Relaxed surfaces of NaO18Rh9Cu6 (P31m)

Miller indices refer to the conventional cell with roughly a = 5.3 Å, c = 16.9 Å. A slab's termination, or an adsorbate's site, needn't be the most stable one. Unless it was free, the lattice is the bulk crystal's, which may come from another functional.

A (0001) slab (12 Cu, 2 Na, 36 O and 18 Rh atoms), relaxed in r2SCAN with the first 30 atoms held:
68
Lattice="5.3221 0 0 0 9.2181 0 0 0 31.7458" pbc="T T F"
Cu 0 0 12.952
Cu 2.661 1.536 12.958
Cu 0 3.073 12.958
Cu 2.661 4.609 12.952
Cu 0 6.145 12.958
Cu 2.661 7.682 12.958
O 0 0 14.781
O 2.661 1.536 14.784
O 0 3.073 14.784
O 2.661 4.609 14.781
O 0 6.145 14.784
O 2.661 7.682 14.784
Rh 3.548 0 15.802
Rh 0.887 1.536 15.802
Rh 3.548 3.073 15.802
Rh 0.887 4.609 15.802
Rh 3.548 6.145 15.802
Rh 0.887 7.682 15.802
O 1.776 0 16.821
O 4.434 1.538 16.821
O 1.773 3.071 16.821
O 4.437 4.609 16.821
O 1.773 6.147 16.821
O 4.434 7.68 16.821
Cu 1.806 0 18.648
Cu 4.419 1.564 18.648
Cu 1.758 3.045 18.648
Cu 4.467 4.609 18.648
Cu 1.758 6.173 18.648
Cu 4.419 7.654 18.648
Na 0 0 7.674
O 3.557 0 9.124
O 0.879 1.526 9.117
O 0.879 7.692 9.117
O 3.549 3.071 9.201
O 0.891 4.609 9.157
O 3.549 6.147 9.201
Rh 1.78 0 10.114
Rh 4.433 1.542 10.12
Rh 1.768 3.074 10.086
Rh 4.444 4.609 10.094
Rh 1.768 6.144 10.086
Rh 4.433 7.676 10.12
O 0.008 0 11.134
O 2.655 1.54 11.138
O 0.006 3.076 11.138
O 2.653 4.609 11.124
O 0.006 6.143 11.138
O 2.655 7.678 11.138
O 1.786 0 20.478
O 4.427 1.552 20.474
O 1.76 3.05 20.464
O 4.468 4.609 20.46
O 1.76 6.168 20.464
O 4.427 7.666 20.474
Rh 2.666 4.609 21.425
Rh 5.311 0 21.509
Rh 2.664 1.535 21.521
Rh 0.002 3.077 21.515
Rh 0.002 6.141 21.515
Rh 2.664 7.683 21.521
O 0.881 1.533 22.41
O 0.881 7.686 22.41
O 3.549 0 22.452
O 3.533 3.104 22.486
O 0.933 4.609 22.488
O 3.533 6.114 22.486
Na 2.684 4.609 24.059

A (11-23) slab (30 Cu, 5 Na, 90 O and 45 Rh atoms, net moment 0.5 μB), relaxed in r2SCAN with the first 65 atoms held:
170
Lattice="9.2181 0 0 -4.609 18.714 0 0 0 26.8409" pbc="T T F"
Na 0 0.035 11.389
O 1.523 1.987 11.441
O 7.695 1.987 11.441
Cu 1.536 6.188 11.429
Cu 4.609 6.182 11.432
Cu 7.682 6.188 11.429
O -1.538 10.438 11.385
O 1.538 10.438 11.385
O 4.609 10.439 11.388
O 4.609 1.997 11.461
Rh 0 3.233 11.85
Rh 3.067 3.229 11.841
Rh 6.151 3.229 11.841
O 1.536 4.542 12.206
O 4.609 4.532 12.211
O 7.682 4.542 12.206
O -3.048 14.867 12.224
O 3.048 14.867 12.224
O 0 14.886 12.262
Rh 4.609 16.143 12.619
Rh -1.536 16.201 12.591
Rh 1.536 16.201 12.591
Cu -3.045 13.219 12.999
Cu 0 13.24 13.042
Cu 3.045 13.219 12.999
O -3.099 17.413 12.983
O 0 17.433 13.024
O 3.099 17.413 12.983
O 0 8.972 13.059
O 3.073 8.975 13.057
O 6.145 8.975 13.057
Rh -1.536 10.274 13.425
Rh 1.536 10.274 13.425
Rh 4.609 10.274 13.425
Na 4.609 1.17 13.796
O 3.086 3.122 13.848
O 6.132 3.122 13.848
Cu 0 7.317 13.839
Cu 3.073 7.323 13.836
Cu 6.145 7.323 13.836
O 0 11.575 13.795
O 3.071 11.573 13.792
O 6.147 11.573 13.792
O 0 3.132 13.868
Rh 1.542 4.364 14.248
Rh 7.676 4.364 14.248
Rh 4.609 4.368 14.256
O 0 5.667 14.617
O 3.073 5.677 14.613
O 6.145 5.677 14.613
O -1.561 16.002 14.63
O 1.561 16.002 14.63
O 4.609 16.021 14.669
Rh -3.073 17.336 14.998
Rh 0 17.278 15.025
Rh 3.073 17.336 14.998
Cu -1.564 14.354 15.406
Cu 1.564 14.354 15.406
Cu 4.609 14.375 15.449
O -1.51 18.548 15.39
O 1.51 18.548 15.39
O 4.609 18.568 15.431
O -1.536 10.11 15.464
O 1.536 10.11 15.464
O 4.609 10.107 15.465
O -3.069 12.607 7.506
O 0 12.613 7.512
O 3.069 12.607 7.506
Rh -1.531 13.845 7.847
Rh 1.531 13.845 7.847
Rh 4.609 13.833 7.845
O -3.075 15.067 8.196
O 0 15.139 8.196
O 3.075 15.067 8.196
O 3.073 6.723 8.339
O 6.145 6.723 8.339
O 0 6.713 8.352
Cu 0 11.03 8.365
Cu 3.068 11.031 8.371
Cu 6.15 11.031 8.371
Rh -1.535 7.941 8.645
Rh 1.535 7.941 8.645
Rh 4.609 7.944 8.643
O 0 9.306 8.978
O 3.071 9.305 8.977
O 6.147 9.305 8.977
O 3.101 0.945 9.097
O 6.118 0.945 9.097
O 0 0.96 9.114
Cu 0 5.127 9.202
Cu 3.068 5.143 9.191
Cu 6.151 5.143 9.191
Na 0 17.774 9.326
Rh 1.546 2.044 9.468
Rh 7.672 2.044 9.468
Rh 4.609 2.073 9.499
O 0 3.399 9.786
O 3.059 3.424 9.774
O 6.159 3.424 9.774
O -1.556 13.729 9.819
O 1.556 13.729 9.819
O 4.609 13.757 9.831
Rh 0 15.013 10.208
Rh -3.071 15.079 10.187
Rh 3.071 15.079 10.187
Cu -1.569 12.033 10.497
Cu 1.569 12.033 10.497
Cu 4.609 12.05 10.509
O -1.536 7.857 10.646
O 1.536 7.857 10.646
O 4.609 7.854 10.645
O -1.505 16.297 10.566
O 1.505 16.297 10.566
O 4.609 16.318 10.605
Rh 0 9.145 11.01
Rh 3.073 9.144 11.01
Rh 6.145 9.144 11.01
Rh 0 11.402 15.841
Rh 3.073 11.402 15.841
Rh 6.145 11.402 15.841
Na 0 2.334 16.165
O -1.538 12.69 16.204
O 1.538 12.69 16.204
O 4.609 12.692 16.206
O 1.522 4.248 16.266
O 7.696 4.248 16.266
O 4.609 4.263 16.268
Cu 4.609 8.501 16.344
Cu -1.535 8.513 16.36
Cu 1.535 8.513 16.36
Rh 0 5.5 16.662
Rh 3.066 5.497 16.659
Rh 6.152 5.497 16.659
O -1.541 6.814 17.042
O 1.541 6.814 17.042
O 4.609 6.802 17.03
O -3.044 17.134 17.059
O 3.044 17.134 17.059
O 0 17.16 17.11
Rh -1.537 18.534 17.355
Rh 1.537 18.534 17.355
Rh 4.609 18.45 17.399
Cu -3.043 15.41 17.641
Cu 3.043 15.41 17.641
O 1.519 0.877 17.738
O 7.7 0.877 17.738
Cu 0 15.43 17.678
O 4.609 0.948 17.767
O 0 11.236 17.876
O 3.073 11.242 17.875
O 6.145 11.242 17.875
Rh -1.535 12.606 18.204
Rh 1.535 12.606 18.204
Rh 4.609 12.609 18.205
Na 4.609 3.242 18.285
Cu 0 9.5 18.47
Cu 3.066 9.515 18.483
Cu 6.152 9.515 18.483
O -3.07 13.832 18.501
O 0 13.831 18.502
O 3.07 13.832 18.501
O 0 5.476 18.649
O 3.095 5.381 18.682
O 6.123 5.381 18.682
Rh -1.547 6.686 19.016
Rh 1.547 6.686 19.016
Rh 4.609 6.708 19.002
O 0 7.919 19.338
O 3.067 7.934 19.341
O 6.151 7.934 19.341

A (11-22) slab (30 Cu, 5 Na, 90 O and 45 Rh atoms, net moment 0.1 μB), relaxed in r2SCAN with the first 53 atoms held:
170
Lattice="9.2181 0 0 0 17.7428 0 0 0 26.4155" pbc="T T F"
O 3.099 17.038 11.346
O 6.119 17.038 11.346
O 0 5.179 11.372
O 3.073 5.189 11.369
O 6.145 5.189 11.369
O 0 11.144 11.358
O 3.071 11.143 11.355
O 6.147 11.143 11.355
O 0 17.052 11.39
Na 0 1.633 12.487
O 1.523 3.56 12.803
O 4.609 3.567 12.825
O 7.695 3.56 12.803
O 1.536 9.466 12.814
O 4.609 9.463 12.815
O 7.682 9.466 12.814
O 1.561 15.417 12.787
O 4.609 15.43 12.828
O 7.657 15.417 12.787
Cu 1.564 13.679 13.332
Cu 7.654 13.679 13.332
Rh 3.073 16.689 13.332
Rh 6.145 16.689 13.332
Rh 0 4.739 13.377
Rh 3.067 4.736 13.367
Rh 6.151 4.736 13.367
Cu 1.536 7.724 13.361
Cu 4.609 7.718 13.363
Cu 7.682 7.724 13.361
Rh 0 10.703 13.355
Rh 3.073 10.703 13.354
Rh 6.145 10.703 13.354
Cu 4.609 13.693 13.377
Rh 0 16.627 13.351
O 1.51 0.094 13.885
O 4.609 0.107 13.928
O 7.708 0.094 13.885
O 1.536 5.988 13.907
O 4.609 5.977 13.911
O 7.682 5.988 13.907
O 1.538 11.941 13.894
O 4.609 11.942 13.897
O 7.68 11.941 13.894
Na 4.609 2.431 15.026
O 3.086 4.358 15.341
O 6.132 4.358 15.341
O 3.048 16.215 15.325
O 6.17 16.215 15.325
O 0 4.365 15.363
O 0 10.261 15.353
O 3.073 10.264 15.352
O 6.145 10.264 15.352
O 0 16.228 15.366
O 1.537 7.897 7.809
O 4.609 7.885 7.821
O 7.681 7.897 7.809
O 1.555 13.827 7.795
O 7.663 13.827 7.795
O 4.609 13.855 7.82
O 1.511 2.042 7.862
O 4.609 2.048 7.861
O 7.707 2.042 7.862
Rh 0 3.141 8.344
Rh 3.063 3.087 8.343
Rh 6.155 3.087 8.343
Rh 0 9.067 8.279
Rh 3.074 9.065 8.281
Rh 6.144 9.065 8.281
Rh 0 14.967 8.307
Rh 3.072 15.025 8.303
Rh 6.146 15.025 8.303
Cu 1.557 12.152 8.441
Cu 7.661 12.152 8.441
Cu 1.551 6.221 8.46
Cu 4.609 6.201 8.467
Cu 7.667 6.221 8.46
Cu 4.609 12.168 8.455
O 1.557 4.436 8.804
O 4.609 4.406 8.811
O 7.661 4.436 8.804
O 1.538 10.362 8.812
O 4.609 10.368 8.812
O 7.68 10.362 8.812
O 1.51 16.239 8.803
O 4.609 16.243 8.845
O 7.708 16.239 8.803
Na 0 0.322 8.871
Na 4.609 0.8 10.016
O 0 8.684 10.243
O 3.073 8.688 10.243
O 6.145 8.688 10.243
O 3.053 14.611 10.231
O 6.166 14.611 10.231
O 0 2.763 10.284
O 3.091 2.767 10.287
O 6.127 2.767 10.287
O 0 14.633 10.258
Cu 0 6.893 10.707
Cu 3.07 6.899 10.703
Cu 6.148 6.899 10.703
Cu 3.046 12.841 10.684
Cu 6.172 12.841 10.684
Cu 0 12.856 10.707
Rh 1.544 3.957 10.825
Rh 4.609 3.96 10.834
Rh 7.674 3.957 10.825
Rh 1.536 9.911 10.8
Rh 4.609 9.913 10.8
Rh 7.682 9.911 10.8
Rh 4.609 15.825 10.812
Rh 1.542 15.875 10.795
Rh 7.676 15.875 10.795
Rh 1.541 5.535 15.91
Rh 4.609 5.539 15.911
Rh 7.677 5.535 15.91
Rh 1.536 11.496 15.908
Rh 4.609 11.495 15.908
Rh 7.682 11.496 15.908
Rh 4.609 17.408 15.891
Rh 1.536 17.468 15.873
Rh 7.682 17.468 15.873
Cu 0 8.552 16.005
Cu 3.076 8.563 16.024
Cu 6.142 8.563 16.024
Cu 0 14.517 16.028
Cu 3.048 14.504 15.986
Cu 6.17 14.504 15.986
O 0 0.906 16.442
O 3.101 0.885 16.395
O 6.117 0.885 16.395
O 0 6.778 16.457
O 3.069 6.789 16.472
O 6.149 6.789 16.472
O 0 12.722 16.464
O 3.071 12.721 16.462
O 6.147 12.721 16.462
Na 0 3.288 17.557
O 1.514 5.168 17.898
O 4.609 5.245 17.875
O 7.704 5.168 17.898
O 4.609 11.045 17.899
O 1.537 11.051 17.898
O 7.681 11.051 17.898
O 1.567 16.988 17.891
O 4.609 17.007 17.929
O 7.651 16.988 17.891
Cu 1.557 15.199 18.238
Cu 7.661 15.199 18.238
Cu 4.609 9.246 18.255
Cu 1.549 9.262 18.271
Cu 7.669 9.262 18.271
Cu 4.609 15.215 18.263
Rh 0 0.524 18.368
Rh 3.068 0.613 18.352
Rh 6.15 0.613 18.352
Rh 0 6.432 18.401
Rh 3.065 6.391 18.41
Rh 6.153 6.391 18.41
Rh 3.074 12.349 18.426
Rh 6.144 12.349 18.426
Rh 0 12.351 18.427
O 1.514 1.62 18.848
O 7.704 1.62 18.848
O 4.609 1.58 18.906
O 1.549 7.585 18.911
O 4.609 7.564 18.903
O 7.669 7.585 18.911
O 1.538 13.523 18.892
O 4.609 13.525 18.889
O 7.68 13.523 18.892

A (11-21) slab (24 Cu, 4 Na, 72 O and 36 Rh atoms, net moment 0.1 μB), relaxed in r2SCAN with the first 62 atoms held:
136
Lattice="9.2181 0 0 -4.609 17.1337 0 0 0 25.9366" pbc="T T F"
Rh 0 2.978 10.781
Rh 3.067 2.976 10.771
Rh 6.151 2.976 10.771
O -1.536 7.736 10.924
O 1.536 7.736 10.924
O 4.609 7.733 10.925
Cu -1.536 5.932 11.208
Cu 1.536 5.932 11.208
Cu 4.609 5.926 11.209
O 1.536 4.134 11.491
O 4.609 4.123 11.492
O 7.682 4.134 11.491
Rh 0 8.879 11.643
Rh 3.073 8.879 11.642
Rh 6.145 8.879 11.642
O -1.561 13.625 11.78
O 1.561 13.625 11.78
O 4.609 13.632 11.822
Na 4.609 0.451 12.07
Cu -1.564 11.826 12.061
Cu 1.564 11.826 12.061
Cu 4.609 11.833 12.108
O -1.538 10.024 12.359
O 1.538 10.024 12.359
O 4.609 10.024 12.362
Rh 0 14.739 12.517
Rh -3.073 14.803 12.507
Rh 3.073 14.803 12.507
O 0 2.314 12.69
O 3.086 2.31 12.667
O 6.132 2.31 12.667
O -1.51 15.856 13.224
O 1.51 15.856 13.224
O 4.609 15.863 13.269
Rh 1.542 3.39 13.4
Rh 4.609 3.391 13.41
Rh 7.676 3.39 13.4
O 0 8.146 13.553
O 3.073 8.149 13.553
O 6.145 8.149 13.553
Cu 0 6.339 13.838
Cu 3.073 6.346 13.837
Cu 6.145 6.346 13.837
O 0 4.536 14.121
O 3.073 4.547 14.119
O 6.145 4.547 14.119
Rh -1.536 9.293 14.271
Rh 1.536 9.293 14.271
Rh 4.609 9.293 14.271
O -3.048 14.039 14.408
O 3.048 14.039 14.408
O 0 14.045 14.451
Na 0 0.864 14.698
Cu -3.045 12.239 14.69
Cu 0 12.247 14.737
Cu 3.045 12.239 14.69
O 0 10.437 14.991
O 3.071 10.437 14.988
O 6.147 10.437 14.988
Rh -1.536 15.216 15.136
Rh 1.536 15.216 15.136
Rh 4.609 15.152 15.146
O 0 1.522 7.525
O 3.073 1.533 7.515
O 6.145 1.533 7.515
Rh 1.537 2.426 8.194
Rh 4.609 2.419 8.195
Rh 7.681 2.426 8.194
O 0 7.273 8.403
O 3.072 7.274 8.402
O 6.147 7.274 8.402
O 0 3.686 8.841
O 3.072 3.688 8.825
O 6.146 3.688 8.825
Cu 0 5.51 8.76
Cu 3.07 5.51 8.752
Cu 6.148 5.51 8.752
Rh -1.536 8.37 9.029
Rh 1.536 8.37 9.029
Rh 4.609 8.368 9.029
O -3.053 13.168 9.263
O 0 13.194 9.289
O 3.053 13.168 9.263
Cu -3.046 11.411 9.623
Cu 0 11.428 9.645
Cu 3.046 11.411 9.623
O 0 9.596 9.732
O 3.071 9.587 9.731
O 6.147 9.587 9.731
Rh 4.609 14.222 9.927
Rh -1.539 14.287 9.923
Rh 1.539 14.287 9.923
O 1.522 1.865 10.094
O 4.609 1.874 10.1
O 7.696 1.865 10.094
O -3.101 15.429 10.581
O 0 15.416 10.626
O 3.101 15.429 10.581
Na 0 0.072 10.995
O 1.521 2.768 15.33
O 7.698 2.768 15.33
O 4.609 2.79 15.351
O -3.104 16.299 15.802
O 3.104 16.299 15.802
O 0 16.294 15.85
Rh 0 3.938 16.003
Rh 3.057 3.951 16.004
Rh 6.161 3.951 16.004
O -1.536 8.6 16.188
O 1.536 8.6 16.188
O 4.609 8.595 16.187
Cu -1.529 6.783 16.306
Cu 1.529 6.783 16.306
Cu 4.609 6.774 16.311
O 1.531 5.029 16.665
O 4.609 5.016 16.672
O 7.687 5.029 16.665
Na 4.609 1.176 16.886
Rh 0 9.816 16.89
Rh 3.074 9.814 16.889
Rh 6.144 9.814 16.889
O -1.57 14.479 17.076
O 1.57 14.479 17.076
O 4.609 14.497 17.108
Cu -1.563 12.662 17.156
Cu 1.563 12.662 17.156
Cu 4.609 12.678 17.183
O -1.539 10.903 17.521
O 1.539 10.903 17.521
O 4.609 10.909 17.516
Rh 0 15.681 17.72
Rh -3.066 15.784 17.705
Rh 3.066 15.784 17.705
O -1.511 16.766 18.28
O 1.511 16.766 18.28
O 4.609 16.677 18.373

A (11-23) slab (30 Cu, 5 Na, 90 O and 45 Rh atoms, net moment 0.4 μB), relaxed in r2SCAN with the first 59 atoms held:
170
Lattice="9.2181 0 0 -4.609 18.714 0 0 0 27.675" pbc="T T F"
Rh 0 11.409 11.853
Rh 3.073 11.409 11.852
Rh 6.145 11.409 11.852
Na 0 2.305 12.224
O -1.538 12.708 12.219
O 1.538 12.708 12.219
O 4.609 12.71 12.222
O 1.523 4.257 12.275
O 4.609 4.267 12.296
O 7.695 4.257 12.275
Cu -1.536 8.458 12.263
Cu 1.536 8.458 12.263
Cu 4.609 8.452 12.266
Rh 0 5.503 12.684
Rh 3.067 5.499 12.675
Rh 6.151 5.499 12.675
O -1.536 6.812 13.04
O 1.536 6.812 13.04
O 4.609 6.802 13.045
O -3.048 17.138 13.058
O 3.048 17.138 13.058
O 0 17.156 13.097
Rh -1.536 18.472 13.425
Rh 1.536 18.472 13.425
Rh 4.609 18.413 13.453
O 1.51 0.97 13.817
O 7.708 0.97 13.817
Cu -3.045 15.489 13.833
Cu 3.045 15.489 13.833
O 4.609 0.989 13.859
O 0 11.242 13.893
O 3.073 11.245 13.891
O 6.145 11.245 13.891
Cu 0 15.51 13.877
Rh -1.536 12.544 14.259
Rh 1.536 12.544 14.259
Rh 4.609 12.544 14.26
Na 4.609 3.44 14.63
O -3.071 13.844 14.626
O 0 13.845 14.629
O 3.071 13.844 14.626
O 0 5.402 14.702
O 3.086 5.393 14.682
O 6.132 5.393 14.682
Cu 0 9.588 14.673
Cu 3.073 9.594 14.67
Cu 6.145 9.594 14.67
Rh -1.542 6.634 15.082
Rh 1.542 6.634 15.082
Rh 4.609 6.638 15.091
O 3.073 7.947 15.447
O 6.145 7.947 15.447
O 0 7.937 15.451
O -1.561 18.273 15.464
O 1.561 18.273 15.464
O 4.609 18.291 15.503
Rh 1.536 0.893 15.832
Rh 7.682 0.893 15.832
Rh 4.609 0.834 15.859
O -3.065 14.888 8.351
O 0 14.91 8.37
O 3.065 14.888 8.351
Rh -1.545 16.143 8.675
Rh 1.545 16.143 8.675
Rh 4.609 16.111 8.685
O 0 17.391 9.038
O -3.099 17.455 8.991
O 3.099 17.455 8.991
O 0 8.977 9.199
O 3.071 8.989 9.184
O 6.147 8.989 9.184
Cu -3.064 13.307 9.211
Cu 0 13.323 9.23
Cu 3.064 13.307 9.211
Na 0 0.746 9.272
Rh -1.534 10.21 9.487
Rh 1.534 10.21 9.487
Rh 4.609 10.211 9.486
O 0 11.582 9.818
O 3.071 11.576 9.817
O 6.147 11.576 9.817
O 3.097 3.216 9.924
O 6.121 3.216 9.924
O 0 3.053 10.011
Cu 0 7.379 10.035
Cu 3.055 7.404 10.029
Cu 6.163 7.404 10.029
Rh 1.538 4.284 10.307
Rh 4.609 4.348 10.323
Rh 7.68 4.284 10.307
Na 4.609 1.414 10.43
O 0 5.639 10.596
O 3.051 5.684 10.615
O 6.167 5.684 10.615
O -1.558 16.002 10.643
O 1.558 16.002 10.643
O 4.609 16.027 10.659
Rh -3.066 17.331 11.02
Rh 0 17.289 11.039
Rh 3.066 17.331 11.02
Cu -1.562 14.305 11.327
Cu 1.562 14.305 11.327
Cu 4.609 14.324 11.348
O -1.51 18.567 11.404
O 1.51 18.567 11.404
O 4.609 18.599 11.425
O -1.536 10.126 11.487
O 1.536 10.126 11.487
O 4.609 10.122 11.487
O 0 2.139 16.232
O 3.101 2.112 16.185
O 6.117 2.112 16.185
O -1.537 12.411 16.304
O 1.537 12.411 16.304
O 4.609 12.408 16.305
Cu -1.562 16.679 16.354
Cu 1.562 16.679 16.354
Cu 4.609 16.697 16.395
Rh -3.073 13.699 16.685
Rh 0 13.699 16.685
Rh 3.073 13.699 16.685
Na 0 4.662 17.08
O -1.519 6.532 17.104
O 1.519 6.532 17.104
O 4.609 6.562 17.089
O -1.538 14.985 17.071
O 1.538 14.985 17.071
O 4.609 14.986 17.073
Cu -1.542 10.811 17.191
Cu 1.542 10.811 17.191
Cu 4.609 10.799 17.182
Rh 0 7.794 17.492
Rh 3.072 7.763 17.495
Rh 6.146 7.763 17.495
O 1.569 0.692 17.896
O 4.609 0.72 17.931
O 7.649 0.692 17.896
O -1.544 9.108 17.861
O 1.544 9.108 17.861
O 4.609 9.092 17.854
Rh 0 2.019 18.193
Rh 3.069 2.113 18.165
Rh 6.149 2.113 18.165
O 1.513 3.168 18.519
O 7.705 3.168 18.519
Cu -3.05 17.685 18.491
Cu 0 17.706 18.512
Cu 3.05 17.685 18.491
O 4.609 3.145 18.578
O -3.073 13.534 18.718
O 0 13.534 18.718
O 3.073 13.534 18.718
Rh -1.536 14.893 19.066
Rh 1.536 14.893 19.066
Rh 4.609 14.893 19.068
Cu 0 11.81 19.325
Cu 3.075 11.811 19.324
Cu 6.143 11.811 19.324
O -3.072 16.117 19.371
O 0 16.12 19.365
O 3.072 16.117 19.371
O 0 7.77 19.487
O 3.073 7.768 19.489
O 6.145 7.768 19.489
Rh -1.538 9.005 19.838
Rh 1.538 9.005 19.838
Rh 4.609 9.005 19.835
O 0 10.232 20.185
O 3.075 10.234 20.183
O 6.143 10.234 20.183

A (11-22) slab (30 Cu, 5 Na, 90 O and 45 Rh atoms, net moment 0.7 μB), relaxed in r2SCAN with the first 59 atoms held:
170
Lattice="9.2181 0 0 0 17.7428 0 0 0 27.2126" pbc="T T F"
Na 0 0.037 12.187
O 1.523 1.964 12.503
O 4.609 1.971 12.525
O 7.695 1.964 12.503
O 1.536 7.87 12.514
O 4.609 7.866 12.515
O 7.682 7.87 12.514
O 1.561 13.821 12.487
O 4.609 13.834 12.528
O 7.657 13.821 12.487
Cu 1.564 12.083 13.032
Cu 7.654 12.083 13.032
Rh 3.073 15.093 13.032
Rh 6.145 15.093 13.032
Rh 0 3.143 13.077
Rh 3.067 3.14 13.068
Rh 6.151 3.14 13.068
Cu 1.536 6.128 13.061
Cu 4.609 6.121 13.063
Cu 7.682 6.128 13.061
Rh 0 9.107 13.055
Rh 3.073 9.107 13.054
Rh 6.145 9.107 13.054
Cu 4.609 12.097 13.078
Rh 0 15.031 13.051
O 1.536 4.391 13.607
O 4.609 4.381 13.611
O 7.682 4.391 13.607
O 1.538 10.344 13.594
O 4.609 10.345 13.597
O 7.68 10.344 13.594
O 1.51 16.24 13.585
O 7.708 16.24 13.585
O 4.609 16.254 13.629
Na 4.609 0.835 14.726
O 3.086 2.762 15.041
O 6.132 2.762 15.041
O 3.048 14.619 15.026
O 6.17 14.619 15.026
O 0 2.769 15.063
O 0 8.665 15.053
O 3.073 8.668 15.052
O 6.145 8.668 15.052
O 0 14.632 15.067
Rh 1.542 3.938 15.606
Rh 4.609 3.941 15.615
Rh 7.676 3.938 15.606
Cu 0 6.92 15.602
Cu 3.073 6.926 15.6
Cu 6.145 6.926 15.6
Rh 1.536 9.905 15.593
Rh 4.609 9.905 15.593
Rh 7.682 9.905 15.593
Cu 0 12.895 15.616
Cu 3.045 12.881 15.57
Cu 6.173 12.881 15.57
Rh 4.609 15.829 15.59
Rh 1.536 15.891 15.57
Rh 7.682 15.891 15.57
O 1.538 0.54 7.454
O 7.68 0.54 7.454
O 1.536 6.289 7.495
O 4.609 6.287 7.497
O 7.682 6.289 7.495
O 1.54 12.225 7.502
O 4.609 12.23 7.511
O 7.678 12.225 7.502
O 4.609 0.433 7.571
Rh 0 1.479 8.035
Rh 3.071 1.51 8.024
Rh 6.147 1.51 8.024
Rh 0 7.459 7.968
Rh 3.073 7.458 7.969
Rh 6.145 7.458 7.969
Rh 0 13.394 8.006
Rh 3.078 13.403 8.013
Rh 6.14 13.403 8.013
Cu 1.527 4.611 8.147
Cu 7.691 4.611 8.147
Cu 1.54 10.547 8.146
Cu 4.609 10.546 8.141
Cu 7.678 10.547 8.146
Cu 4.609 4.612 8.154
O 1.524 2.826 8.504
O 4.609 2.825 8.512
O 7.694 2.826 8.504
O 1.536 8.754 8.506
O 4.609 8.754 8.506
O 7.682 8.754 8.506
O 1.535 14.559 8.53
O 4.609 14.633 8.545
O 7.683 14.559 8.53
Na 4.609 16.934 9.673
O 0 7.079 9.93
O 3.072 7.08 9.931
O 6.146 7.08 9.931
O 3.051 13.001 9.949
O 6.168 13.001 9.949
O 0 1.183 10.001
O 3.082 1.179 9.969
O 6.136 1.179 9.969
O 0 13.031 9.962
Cu 0 5.296 10.393
Cu 3.074 5.297 10.389
Cu 6.144 5.297 10.389
Cu 0 11.244 10.392
Cu 3.039 11.224 10.381
Cu 6.18 11.224 10.381
Rh 1.537 2.366 10.521
Rh 4.609 2.364 10.528
Rh 7.681 2.366 10.521
Rh 1.535 8.299 10.494
Rh 4.609 8.298 10.494
Rh 7.683 8.299 10.494
Rh 4.609 14.22 10.516
Rh 1.539 14.296 10.499
Rh 7.68 14.296 10.499
O 0 9.527 11.047
O 3.071 9.519 11.048
O 6.147 9.519 11.048
O 3.105 15.446 11.036
O 6.113 15.446 11.036
O 0 3.594 11.066
O 3.074 3.597 11.06
O 6.145 3.597 11.06
O 0 15.469 11.08
O 0 5.177 16.143
O 3.075 5.183 16.142
O 6.143 5.183 16.142
O 0 11.129 16.133
O 3.071 11.128 16.132
O 6.147 11.128 16.132
O 3.104 17.04 16.128
O 6.114 17.04 16.128
O 0 17.067 16.159
Na 0 1.679 17.224
O 1.523 3.598 17.61
O 4.609 3.637 17.613
O 7.695 3.598 17.61
O 1.534 9.48 17.583
O 4.609 9.476 17.584
O 7.684 9.48 17.583
O 1.541 15.384 17.567
O 4.609 15.377 17.61
O 7.677 15.384 17.567
Cu 1.55 13.605 17.93
Cu 7.668 13.605 17.93
Cu 1.529 7.705 17.977
Cu 4.609 7.7 17.983
Cu 7.689 7.705 17.977
Cu 4.609 13.603 17.968
Rh 0 4.859 18.098
Rh 3.058 4.877 18.099
Rh 6.16 4.877 18.099
Rh 0 10.774 18.107
Rh 3.073 10.769 18.108
Rh 6.146 10.769 18.108
Rh 0 16.659 18.091
Rh 3.057 16.679 18.073
Rh 6.161 16.679 18.073
O 1.531 6.029 18.607
O 4.609 6.023 18.612
O 7.687 6.029 18.607
O 1.538 11.935 18.585
O 4.609 11.925 18.594
O 7.68 11.935 18.585
O 1.528 17.738 18.59
O 7.69 17.738 18.59
O 4.609 17.646 18.704
Na 4.609 1.995 18.963
